Relaxed structures: P63/mmc Ti(0001) on Pm-3m Ca3BiN(100)

14 cells of Ti(0001) on 4 of Ca3BiN(100), with [1-100] along [001]; the film is strained by −3.9% and −4.9% in the plane and +3.0% along its normal. The learned potential PET-MAD placed the film on the substrate, for up to three pairs of terminations. DFT then relaxed up to 6 Å on each side of the interface, with the rest of the substrate held and the rest of the film rigid, and the same atoms of each slab alone.

The interface (Bi20Ca60N20Ti70), relaxed in r2SCAN+rVV10:
170
Lattice="0 4.8769 0 -19.5077 0 0 0 0 50.4" pbc="T T F"
Ca -12.712 4.874 6.947
Ca -2.958 4.874 6.947
N -12.163 2.435 7.014
Ca -10.065 2.439 7.02
N -2.409 2.435 7.014
Ca -0.311 2.439 7.02
Bi -19.442 4.876 9.19
Bi -9.688 4.876 9.19
Ca -12.484 2.436 9.311
Ca -2.73 2.436 9.311
Ca -16.895 2.438 9.455
Ca -7.141 2.438 9.455
Bi -14.695 4.874 9.501
Bi -4.941 4.874 9.501
Ca -9.781 2.438 11.7
Ca -0.027 2.438 11.7
Ca -17.08 0.001 11.796
Ca -12.185 0 11.757
Ca -7.326 0.001 11.796
Ca -2.431 0 11.757
N -17.08 2.437 11.757
N -12.18 2.437 11.815
N -7.326 2.437 11.757
N -2.426 2.437 11.815
Ca -14.61 2.437 11.866
Ca -4.856 2.437 11.866
Bi -14.631 0 14.214
Bi -9.754 0 14.214
Bi -4.877 0 14.214
Bi 0 0 14.214
Ca -17.069 2.438 14.214
Ca -12.192 2.438 14.214
Ca -7.315 2.438 14.214
Ca -2.438 2.438 14.214
Ca -17.069 0 16.652
Ca -12.192 0 16.652
Ca -7.315 0 16.652
Ca -2.438 0 16.652
N -17.069 2.438 16.652
Ca -14.631 2.438 16.652
N -12.192 2.438 16.652
Ca -9.754 2.438 16.652
N -7.315 2.438 16.652
Ca -4.877 2.438 16.652
N -2.438 2.438 16.652
Ca 0 2.438 16.652
Bi -14.631 0 19.091
Bi -9.754 0 19.091
Bi -4.877 0 19.091
Bi 0 0 19.091
Ca -17.069 2.438 19.091
Ca -12.192 2.438 19.091
Ca -7.315 2.438 19.091
Ca -2.438 2.438 19.091
Ca -17.069 0 21.529
Ca -12.192 0 21.529
Ca -7.315 0 21.529
Ca -2.438 0 21.529
N -17.069 2.438 21.529
Ca -14.631 2.438 21.529
N -12.192 2.438 21.529
Ca -9.754 2.438 21.529
N -7.315 2.438 21.529
Ca -4.877 2.438 21.529
N -2.438 2.438 21.529
Ca 0 2.438 21.529
Bi -14.631 0 23.968
Bi -9.754 0 23.968
Bi -4.877 0 23.968
Bi 0 0 23.968
Ca -17.069 2.438 23.968
Ca -12.192 2.438 23.968
Ca -7.315 2.438 23.968
Ca -2.438 2.438 23.968
Ca -9.749 2.443 26.303
Ca -17.068 0.004 26.389
Ca -12.218 0.005 26.395
Ca -7.274 0.007 26.367
N -17.051 2.441 26.415
N -12.196 2.442 26.439
N -7.316 2.444 26.397
Ca -0.016 2.441 26.392
Ca -2.445 0.002 26.49
Ca -14.628 2.439 26.46
Ca -4.854 2.438 26.493
N -2.436 2.439 26.516
Bi -9.751 0.012 28.589
Ca -17.157 2.46 28.703
Ca -12.027 2.461 28.749
Ca -7.434 2.468 28.681
Bi -19.471 0.012 28.754
Ca -2.325 2.448 28.911
Bi -4.95 4.815 28.919
Bi -14.649 4.816 28.959
Ca -14.453 2.121 31.472
Ca -17.982 0.131 31.649
Ca -5.395 1.762 31.608
Ca -9.429 0.193 31.664
N -15.988 1.167 32.866
N -7.387 1.254 32.892
Ti -8.64 2.245 33.954
Ti -17.074 2.259 33.97
Ti -15.617 4.576 34.021
Ti -7.202 4.603 34.045
Ti -1.681 4.642 34.022
Ti -11.507 2.033 34.145
Ti -12.814 4.488 34.099
Ti -0.302 2.098 34.181
Ti -3.138 2.108 34.298
Ti -4.428 4.458 34.279
Ti -14.298 2.098 34.424
Ti -5.869 2.093 34.471
Ti -10.095 4.576 34.518
Ti -18.536 4.57 34.558
Ti -1.659 3.095 36.411
Ti -14.246 0.393 36.493
Ti -5.869 0.4 36.54
Ti -3.107 0.518 36.523
Ti -16.927 0.589 36.511
Ti -8.548 0.593 36.504
Ti -10.083 2.806 36.504
Ti -15.757 3.013 36.504
Ti -12.784 2.997 36.527
Ti -7.386 3.018 36.495
Ti -11.569 0.557 36.573
Ti -0.451 0.604 36.603
Ti -18.453 2.82 36.575
Ti -4.453 2.951 36.657
Ti -17.061 2.095 38.993
Ti -14.274 2.095 38.993
Ti -11.487 2.095 38.993
Ti -8.7 2.095 38.993
Ti -5.913 2.095 38.993
Ti -3.126 2.095 38.993
Ti -0.34 2.095 38.993
Ti -18.454 4.533 38.993
Ti -15.667 4.533 38.993
Ti -12.88 4.533 38.993
Ti -10.093 4.533 38.993
Ti -7.307 4.533 38.993
Ti -4.52 4.533 38.993
Ti -1.733 4.533 38.993
Ti -17.064 0.497 41.401
Ti -14.277 0.497 41.401
Ti -11.491 0.497 41.401
Ti -8.704 0.497 41.401
Ti -5.917 0.497 41.401
Ti -3.13 0.497 41.401
Ti -0.343 0.497 41.401
Ti -18.458 2.936 41.401
Ti -15.671 2.936 41.401
Ti -12.884 2.936 41.401
Ti -10.097 2.936 41.401
Ti -7.31 2.936 41.401
Ti -4.524 2.936 41.401
Ti -1.737 2.936 41.401
Ti -17.07 2.104 43.64
Ti -14.284 2.104 43.64
Ti -11.497 2.104 43.64
Ti -8.71 2.104 43.64
Ti -5.923 2.104 43.64
Ti -3.136 2.104 43.64
Ti -0.349 2.104 43.64
Ti -18.464 4.542 43.64
Ti -15.677 4.542 43.64
Ti -12.89 4.542 43.64
Ti -10.103 4.542 43.64
Ti -7.316 4.542 43.64
Ti -4.53 4.542 43.64
Ti -1.743 4.542 43.64

The strained slab of P63/mmc Ti(0001) alone (Ti70), relaxed in r2SCAN+rVV10:
70
Lattice="0 4.8769 0 -19.5077 0 0 0 0 23.04" pbc="T T F"
Ti -12.445 0.178 6.595
Ti -8.32 2.622 6.607
Ti -18.006 0.169 7.033
Ti -4.143 0.165 6.983
Ti -1.324 0.154 7.032
Ti -19.432 2.592 7.042
Ti -16.62 2.608 6.956
Ti -2.751 2.605 7.03
Ti -15.17 0.145 7.081
Ti -9.71 0.171 7.131
Ti -6.981 0.2 7.085
Ti -13.782 2.638 7.087
Ti -11.059 2.613 7.133
Ti -5.59 2.58 7.07
Ti -13.79 0.99 9.223
Ti -2.731 0.976 9.238
Ti -8.306 1.117 9.239
Ti -18.022 3.415 9.236
Ti -6.968 3.426 9.217
Ti -12.458 3.557 9.241
Ti -19.436 0.969 9.264
Ti -16.632 1.012 9.252
Ti -11.143 0.988 9.272
Ti -5.484 0.963 9.294
Ti -15.28 3.4 9.29
Ti -9.617 3.428 9.274
Ti -4.13 3.44 9.253
Ti -1.327 3.412 9.262
Ti -18.042 0.154 11.719
Ti -15.255 0.154 11.719
Ti -12.468 0.154 11.719
Ti -9.682 0.154 11.719
Ti -6.895 0.154 11.719
Ti -4.108 0.154 11.719
Ti -1.321 0.154 11.719
Ti -19.436 2.593 11.719
Ti -16.649 2.593 11.719
Ti -13.862 2.593 11.719
Ti -11.075 2.593 11.719
Ti -8.288 2.593 11.719
Ti -5.501 2.593 11.719
Ti -2.715 2.593 11.719
Ti -19.439 0.995 14.127
Ti -16.652 0.995 14.127
Ti -13.866 0.995 14.127
Ti -11.079 0.995 14.127
Ti -8.292 0.995 14.127
Ti -5.505 0.995 14.127
Ti -2.718 0.995 14.127
Ti -18.046 3.433 14.127
Ti -15.259 3.433 14.127
Ti -12.472 3.433 14.127
Ti -9.685 3.433 14.127
Ti -6.899 3.433 14.127
Ti -4.112 3.433 14.127
Ti -1.325 3.433 14.127
Ti -18.052 0.163 16.367
Ti -15.265 0.163 16.367
Ti -12.478 0.163 16.367
Ti -9.691 0.163 16.367
Ti -6.904 0.163 16.367
Ti -4.118 0.163 16.367
Ti -1.331 0.163 16.367
Ti -19.445 2.602 16.367
Ti -16.658 2.602 16.367
Ti -13.872 2.602 16.367
Ti -11.085 2.602 16.367
Ti -8.298 2.602 16.367
Ti -5.511 2.602 16.367
Ti -2.724 2.602 16.367

The interface (Bi20Ca60N20Ti70), relaxed in r2SCAN+rVV10:
170
Lattice="0 4.8769 0 -19.5077 0 0 0 0 50.4" pbc="T T F"
Ca -11.983 2.439 7.434
Ca -2.229 2.439 7.434
Bi -10.004 4.872 7.401
Bi -0.25 4.872 7.401
Ca -17.172 0 9.532
Ca -7.418 0 9.532
Ca -19.338 2.435 9.573
Ca -9.584 2.435 9.573
N -12.363 2.434 9.706
N -2.609 2.434 9.706
N -17.003 2.434 9.906
N -7.249 2.434 9.906
Ca -12.065 4.875 9.867
Ca -2.311 4.875 9.867
Ca -14.694 2.437 10.05
Ca -4.941 2.437 10.05
Ca -17.146 2.436 12.228
Ca -12.133 2.436 12.234
Ca -7.392 2.436 12.228
Ca -2.379 2.436 12.234
Bi -14.62 4.875 12.24
Bi -4.867 4.875 12.24
Bi -9.756 4.875 12.273
Bi -0.002 4.875 12.273
Ca -17.069 0 14.67
Ca -12.192 0 14.67
Ca -7.315 0 14.67
Ca -2.438 0 14.67
N -17.069 2.438 14.67
Ca -14.631 2.438 14.67
N -12.192 2.438 14.67
Ca -9.754 2.438 14.67
N -7.315 2.438 14.67
Ca -4.877 2.438 14.67
N -2.438 2.438 14.67
Ca 0 2.438 14.67
Bi -14.631 0 17.108
Bi -9.754 0 17.108
Bi -4.877 0 17.108
Bi 0 0 17.108
Ca -17.069 2.438 17.108
Ca -12.192 2.438 17.108
Ca -7.315 2.438 17.108
Ca -2.438 2.438 17.108
Ca -17.069 0 19.547
Ca -12.192 0 19.547
Ca -7.315 0 19.547
Ca -2.438 0 19.547
N -17.069 2.438 19.547
Ca -14.631 2.438 19.547
N -12.192 2.438 19.547
Ca -9.754 2.438 19.547
N -7.315 2.438 19.547
Ca -4.877 2.438 19.547
N -2.438 2.438 19.547
Ca 0 2.438 19.547
Bi -14.631 0 21.985
Bi -9.754 0 21.985
Bi -4.877 0 21.985
Bi 0 0 21.985
Ca -17.069 2.438 21.985
Ca -12.192 2.438 21.985
Ca -7.315 2.438 21.985
Ca -2.438 2.438 21.985
Ca -17.069 0 24.424
Ca -12.192 0 24.424
Ca -7.315 0 24.424
Ca -2.438 0 24.424
N -17.069 2.438 24.424
Ca -14.631 2.438 24.424
N -12.192 2.438 24.424
Ca -9.754 2.438 24.424
N -7.315 2.438 24.424
Ca -4.877 2.438 24.424
N -2.438 2.438 24.424
Ca 0 2.438 24.424
Bi -14.649 0.002 26.834
Bi -9.732 0.008 26.841
Ca -12.191 2.441 26.813
Ca -2.39 2.421 26.847
Ca -7.351 2.451 26.806
Bi -4.801 0.002 26.898
Ca -17.095 2.439 26.899
Bi -0.077 4.865 27.027
Ca -7.339 0.026 29.113
N -12.107 2.444 29.068
Ca -16.981 0.002 29.242
N -7.357 2.464 29.198
N -17.096 2.436 29.317
Ca -14.393 2.445 29.274
Ca -9.859 2.447 29.259
Ca -4.937 2.461 29.302
Ca -12.037 0.007 29.497
Ca -2.432 4.807 29.644
Ca -19.484 2.402 29.733
N -2.507 2.395 29.844
Bi -14.377 0.022 31.501
Bi -5.111 0.109 31.497
Ca -7.527 2.505 31.491
Ca -16.782 2.472 31.589
Ti -2.662 2.231 31.766
Ti -1.082 0.377 33.021
Ti -0.326 2.755 33.549
Ti -14.026 2.507 33.62
Ti -10.938 2.525 33.58
Ti -18.18 0.081 33.707
Ti -9.52 0.068 33.661
Ti -5.114 2.404 33.694
Ti -3.4 4.332 33.654
Ti -12.45 0.162 33.753
Ti -6.686 0.054 33.881
Ti -15.591 0.087 33.986
Ti -8.155 2.473 34.169
Ti -16.93 2.495 34.364
Ti -2.668 1.522 35.149
Ti -12.466 3.256 35.879
Ti -1.575 3.876 35.886
Ti -13.919 0.923 35.993
Ti -10.981 0.935 35.962
Ti -0.024 1.126 35.962
Ti -8.231 0.751 36.144
Ti -5.302 0.922 36.054
Ti -9.75 3.357 36.082
Ti -15.197 3.309 36.173
Ti -6.754 3.282 36.154
Ti -18.355 3.494 36.203
Ti -16.784 0.791 36.283
Ti -4.125 3.358 36.259
Ti -18.063 0.091 38.516
Ti -15.276 0.091 38.516
Ti -12.489 0.091 38.516
Ti -9.703 0.091 38.516
Ti -6.916 0.091 38.516
Ti -4.129 0.091 38.516
Ti -1.342 0.091 38.516
Ti -19.456 2.529 38.516
Ti -16.67 2.529 38.516
Ti -13.883 2.529 38.516
Ti -11.096 2.529 38.516
Ti -8.309 2.529 38.516
Ti -5.522 2.529 38.516
Ti -2.736 2.529 38.516
Ti -19.46 0.932 40.924
Ti -16.673 0.932 40.924
Ti -13.886 0.932 40.924
Ti -11.1 0.932 40.924
Ti -8.313 0.932 40.924
Ti -5.526 0.932 40.924
Ti -2.739 0.932 40.924
Ti -18.067 3.37 40.924
Ti -15.28 3.37 40.924
Ti -12.493 3.37 40.924
Ti -9.706 3.37 40.924
Ti -6.919 3.37 40.924
Ti -4.133 3.37 40.924
Ti -1.346 3.37 40.924
Ti -18.073 0.1 43.164
Ti -15.286 0.1 43.164
Ti -12.499 0.1 43.164
Ti -9.712 0.1 43.164
Ti -6.925 0.1 43.164
Ti -4.139 0.1 43.164
Ti -1.352 0.1 43.164
Ti -19.466 2.538 43.164
Ti -16.679 2.538 43.164
Ti -13.893 2.538 43.164
Ti -11.106 2.538 43.164
Ti -8.319 2.538 43.164
Ti -5.532 2.538 43.164
Ti -2.745 2.538 43.164
